Relaxed crystal structures

TiMo2C2 (C2/c), relaxed in r2SCAN+rVV10:
{"group": "C2/c", "cell": {"a": 5.28, "b": 8.929, "c": 5.248, "beta": 110.05}, "sites": [["Ti", "4e", 0, 0.0802, 0.25], ["Mo", "4e", 0, 0.4247, 0.25], ["Mo", "4e", 0, 0.7495, 0.25], ["C", "8f", 0.2453, 0.0805, 0.9977]]}

ZrTa2C2 (Immm), relaxed in r2SCAN+rVV10:
{"group": "Immm", "cell": {"a": 3.229, "b": 4.333, "c": 9.904}, "sites": [["Zr", "2a", 0, 0, 0], ["Ta", "4i", 0, 0, 0.316], ["C", "4j", 0.5, 0, 0.1695]]}

ZrTa2C2 (R-3m), relaxed in r2SCAN+rVV10:
{"group": "R-3m", "cell": {"a": 3.184, "c": 22.929}, "sites": [["Zr", "3a", 0, 0, 0], ["Ta", "6c", 0, 0, 0.2196], ["C", "6c", 0, 0, 0.3967]]}

VCr2C2 (Cmcm), relaxed in r2SCAN+rVV10:
{"group": "Cmcm", "cell": {"a": 2.869, "b": 9.415, "c": 7.057}, "sites": [["V", "4c", 0, 0.0917, 0.25], ["Cr", "8f", 0, 0.3571, 0.0793], ["C", "4a", 0, 0, 0], ["C", "4c", 0, 0.738, 0.25]]}

VCr2C2 (Cmcm), no spin, relaxed in r2SCAN+rVV10:
{"group": "Cmcm", "cell": {"a": 2.83, "b": 9.115, "c": 7.023}, "sites": [["V", "4c", 0, 0.0946, 0.25], ["Cr", "8f", 0, 0.3588, 0.0723], ["C", "4a", 0, 0, 0], ["C", "4c", 0, 0.7482, 0.25]]}

Y2BC2 (I4/mmm), relaxed in r2SCAN+rVV10:
{"group": "I4/mmm", "cell": {"a": 3.609, "c": 11.016}, "sites": [["Y", "4e", 0, 0, 0.3516], ["B", "2a", 0, 0, 0], ["C", "4e", 0, 0, 0.1351]]}

Y2BeC2 (I4/mmm), relaxed in r2SCAN+rVV10:
{"group": "I4/mmm", "cell": {"a": 3.609, "c": 11.764}, "sites": [["Y", "4e", 0, 0, 0.3485], ["Be", "2a", 0, 0, 0], ["C", "4e", 0, 0, 0.1418]]}
